Relaxed point defects in ZnS (P63mc)

Each is one defect in a periodic cell, named by the atoms that it adds and removes. Nearby atoms may have rearranged, and its site needn't be the most stable one. Unless it was free, the lattice is the bulk crystal's, which may come from another functional.

Li in place of one Zn atom (LiS28Zn27, charge +1), relaxed in r2SCAN:
56
Lattice="-7.6175 -6.5969 0 -9.5218 3.2985 0 0 0 -12.4664" pbc="T T T"
S -7.034 -5.962 -10.313
S -5.93 -4.144 -10.306
S -13.184 -3.461 -10.172
S -9.565 -3.175 -10.189
S -3.826 0.002 -10.155
S -11.532 -0.022 -10.139
S -7.753 0.102 -10.142
Zn -13.309 -1.329 -9.362
Zn -11.261 -4.379 -9.307
Zn -9.611 -1.085 -9.286
Zn -7.533 2.294 -9.349
Zn -5.817 -0.496 -9.158
Li -7.931 -4.202 -9.06
Zn -2.406 -1.383 -9.1
S -13.338 -1.097 -7.051
S -11.398 -4.4 -6.999
S -9.547 -1.094 -6.975
S -5.73 -1.069 -6.983
S -7.629 2.209 -7.038
S -7.638 -4.386 -6.852
S -1.925 -1.109 -6.942
Zn -13.321 -3.306 -6.27
Zn -7.6 -6.57 -6.215
Zn -5.727 -3.326 -6.239
Zn -11.448 -0.032 -6.17
Zn -7.668 0.023 -6.191
Zn -3.819 0.03 -6.156
Zn -9.517 -3.294 -6.142
S -13.301 -3.319 -3.962
S -5.702 -3.269 -3.918
S -11.436 0.006 -3.855
S -7.631 0.002 -3.874
S -3.806 0 -3.851
S -9.543 3.27 -3.897
S -9.531 -3.288 -3.833
Zn -15.219 -2.211 -3.293
Zn -9.513 -5.491 -3.095
Zn -11.447 -2.197 -3.115
Zn -7.612 -2.204 -3.104
Zn -3.822 -2.206 -3.087
Zn -9.528 1.096 -3.073
Zn -5.723 1.102 -3.132
S -15.124 -2.271 -0.987
S -11.416 -2.183 -0.795
S -7.594 -2.212 -0.758
S -5.7 1.075 -0.792
S -9.496 -5.505 -0.746
S -3.849 -2.231 -0.734
S -9.53 1.121 -0.716
Zn -5.736 -3.441 -0.135
Zn -17.025 -3.227 -0.144
Zn -3.799 -0.019 -0.06
Zn -13.274 -3.327 -0.04
Zn -9.526 -3.281 -0.013
Zn -11.444 0 -0.026
Zn -7.601 -0.004 -0.029

Li in place of one Zn atom (LiS56Zn55, charge -1), relaxed in r2SCAN:
112
Lattice="0 -13.1938 0 -13.3306 3.2985 0 -5.7131 -3.2985 -12.4664" pbc="T T T"
Zn -15.249 -13.187 -12.46
Zn -5.711 -9.911 -12.461
Zn -9.512 -3.292 -12.46
Zn -7.629 -13.19 -12.43
Zn -17.127 -9.891 -12.432
Zn -5.714 -3.314 -12.429
S -15.252 -13.193 -10.132
S -11.44 -13.196 -10.137
S -7.642 -13.18 -10.146
S -17.115 -9.884 -10.148
S -13.323 -9.897 -10.137
S -9.526 -9.889 -10.14
S -5.711 -9.908 -10.134
S -15.224 -6.593 -10.139
S -11.426 -6.589 -10.135
S -7.621 -6.608 -10.137
S -17.135 -3.314 -10.138
S -13.329 -3.293 -10.135
S -9.514 -3.292 -10.131
S -5.715 -3.327 -10.144
Zn -9.501 -14.266 -9.373
Zn -15.261 -10.974 -9.374
Zn -11.423 -10.997 -9.362
Zn -7.626 -11.027 -9.376
Zn -17.126 -7.731 -9.377
Zn -13.327 -7.701 -9.36
Zn -9.522 -7.699 -9.356
Zn -5.715 -7.711 -9.365
Zn -15.23 -4.403 -9.356
Zn -11.415 -4.385 -9.359
Zn -7.586 -4.391 -9.375
Zn -17.179 -1.1 -9.373
Zn -13.348 -1.087 -9.358
Li -5.714 -14.294 -9.348
S -5.714 -14.294 -6.978
S -15.24 -10.99 -7.023
S -11.426 -10.995 -7.019
S -7.615 -11.001 -7.024
S -3.806 -11.006 -7.026
S -13.33 -7.699 -7.019
S -9.52 -7.699 -7.013
S -5.713 -7.701 -7.022
S -15.235 -4.403 -7.012
S -11.422 -4.396 -7.016
S -7.609 -4.396 -7.023
S -3.817 -4.397 -7.021
S -13.333 -1.096 -7.014
S -9.514 -1.094 -7.021
Zn -7.585 -13.209 -6.236
Zn -3.841 -13.215 -6.235
Zn -13.339 -9.903 -6.238
Zn -9.511 -9.906 -6.24
Zn -5.711 -9.908 -6.25
Zn -15.246 -6.609 -6.238
Zn -11.426 -6.596 -6.236
Zn -7.614 -6.587 -6.244
Zn -3.811 -6.589 -6.244
Zn -13.331 -3.297 -6.24
Zn -9.508 -3.29 -6.248
Zn -5.713 -3.263 -6.237
Zn -15.249 0.005 -6.248
Zn -11.416 -0.004 -6.243
S -3.804 -13.19 -3.891
S -13.332 -9.897 -3.9
S -9.522 -9.894 -3.903
S -5.716 -9.903 -3.909
S -1.904 -9.894 -3.902
S -11.424 -6.597 -3.902
S -7.615 -6.599 -3.906
S -3.806 -6.596 -3.907
S -13.332 -3.3 -3.905
S -9.517 -3.29 -3.909
S -5.713 -3.304 -3.892
S -1.912 -3.297 -3.908
S -11.422 -0.003 -3.905
S -7.624 0.005 -3.891
Zn -5.713 -12.099 -3.112
Zn -1.907 -12.094 -3.101
Zn -11.427 -8.798 -3.104
Zn -7.616 -8.798 -3.118
Zn -3.816 -8.797 -3.124
Zn -13.331 -5.498 -3.104
Zn -9.517 -5.491 -3.126
Zn -5.711 -5.495 -3.115
Zn -1.905 -5.494 -3.117
Zn -11.425 -2.202 -3.118
Zn -7.613 -2.194 -3.117
Zn -3.815 -2.194 -3.114
Zn -13.332 1.093 -3.123
Zn -9.522 1.102 -3.11
S -1.897 -12.092 -0.771
S -11.435 -8.793 -0.776
S -7.626 -8.795 -0.781
S -3.817 -8.796 -0.793
S -13.331 -5.507 -0.775
S -9.513 -5.497 -0.795
S -5.713 -5.493 -0.78
S -1.904 -5.506 -0.781
S -11.424 -2.207 -0.782
S -7.618 -2.195 -0.777
S -3.804 -2.198 -0.775
S -13.333 1.09 -0.792
S -9.527 1.1 -0.772
S -5.71 1.104 -0.774
Zn -5.716 -9.888 0.001
Zn -7.617 -6.595 0.001
Zn -3.812 -6.602 -0.003
Zn -9.519 -3.306 -0.002
Zn -5.71 -3.293 0
Zn -1.901 -3.305 0
Zn -11.433 -0.006 0
Zn -7.616 0.005 0
